Relaxed crystal structures

Mn2FeBe3 (P-3m1), relaxed in r2SCAN:
{"group": "P-3m1", "cell": {"a": 3.814, "c": 4.671}, "sites": [["Fe", "1a", 0, 0, 0], ["Mn", "2d", "1/3", "2/3", 0.6819], ["Be", "1b", 0, 0, 0.5], ["Be", "2d", "1/3", "2/3", 0.1747]]}

Mn2RuBe3 (P-3m1), relaxed in r2SCAN:
{"group": "P-3m1", "cell": {"a": 3.898, "c": 4.845}, "sites": [["Ru", "1a", 0, 0, 0], ["Mn", "2d", "1/3", "2/3", 0.6628], ["Be", "1b", 0, 0, 0.5], ["Be", "2d", "1/3", "2/3", 0.1521]]}

Li3Mn4Fe2Al3 (P-3m1), relaxed in r2SCAN:
{"group": "P-3m1", "cell": {"a": 4.269, "c": 10.483}, "sites": [["Li", "1a", 0, 0, 0], ["Li", "2d", "1/3", "2/3", 0.3381], ["Al", "1b", 0, 0, 0.5], ["Al", "2d", "1/3", "2/3", 0.8351], ["Fe", "2c", 0, 0, 0.2529], ["Mn", "2d", "1/3", "2/3", 0.0933], ["Mn", "2d", "1/3", "2/3", 0.5915]]}

Mn2FeBe3 (Cm), relaxed in r2SCAN:
{"group": "Cm", "cell": {"a": 7.612, "b": 4.332, "c": 4.503, "beta": 124.15}, "sites": [["Mn", "2a", 0, 0, 0], ["Mn", "2a", 0.3823, 0, 0.1258], ["Fe", "2a", 0.6232, 0, 0.8567], ["Be", "2a", 0.0235, 0, 0.5352], ["Be", "4b", 0.2569, 0.2507, 0.4872]]}

Mn2FeBe3 (C2/m), relaxed in r2SCAN:
{"group": "C2/m", "cell": {"a": 7.613, "b": 5.415, "c": 6.008, "beta": 108.09}, "sites": [["Fe", "4i", 0.0788, 0, 0.8365], ["Mn", "4i", 0.2399, 0, 0.4999], ["Mn", "4i", 0.4108, 0, 0.1636], ["Be", "8j", 0.1673, 0.2553, 0.1685], ["Be", "4h", 0, 0.26, 0.5]]}

Mn3Be2Al (P-3m1), relaxed in r2SCAN:
{"group": "P-3m1", "cell": {"a": 3.982, "c": 4.962}, "sites": [["Al", "1a", 0, 0, 0], ["Be", "2d", "1/3", "2/3", 0.6923], ["Mn", "1b", 0, 0, 0.5], ["Mn", "2d", "1/3", "2/3", 0.2121]]}

VMn2B3 (Cmcm), relaxed in r2SCAN:
{"group": "Cmcm", "cell": {"a": 8.954, "b": 7.869, "c": 2.956}, "sites": [["V", "4c", 0, 0.1454, 0.25], ["Mn", "8g", 0.3358, 0.1472, 0.25], ["B", "4c", 0, 0.4367, 0.25], ["B", "8g", 0.3299, 0.4366, 0.25]]}

VMn2B3 (Cmcm), relaxed in r2SCAN:
{"group": "Cmcm", "cell": {"a": 3.033, "b": 7.761, "c": 8.728}, "sites": [["V", "4c", 0, 0.1475, 0.25], ["Mn", "8f", 0, 0.1421, 0.5847], ["B", "4c", 0, 0.4372, 0.25], ["B", "8f", 0, 0.4321, 0.5816]]}

VMn2B3 (C2/c), relaxed in r2SCAN:
{"group": "C2/c", "cell": {"a": 6.619, "b": 7.85, "c": 4.188, "beta": 107.2}, "sites": [["V", "4e", 0, 0.1034, 0.25], ["Mn", "8f", 0.3293, 0.1044, 0.9145], ["B", "4e", 0, 0.8095, 0.25], ["B", "8f", 0.3352, 0.8172, 0.9193]]}
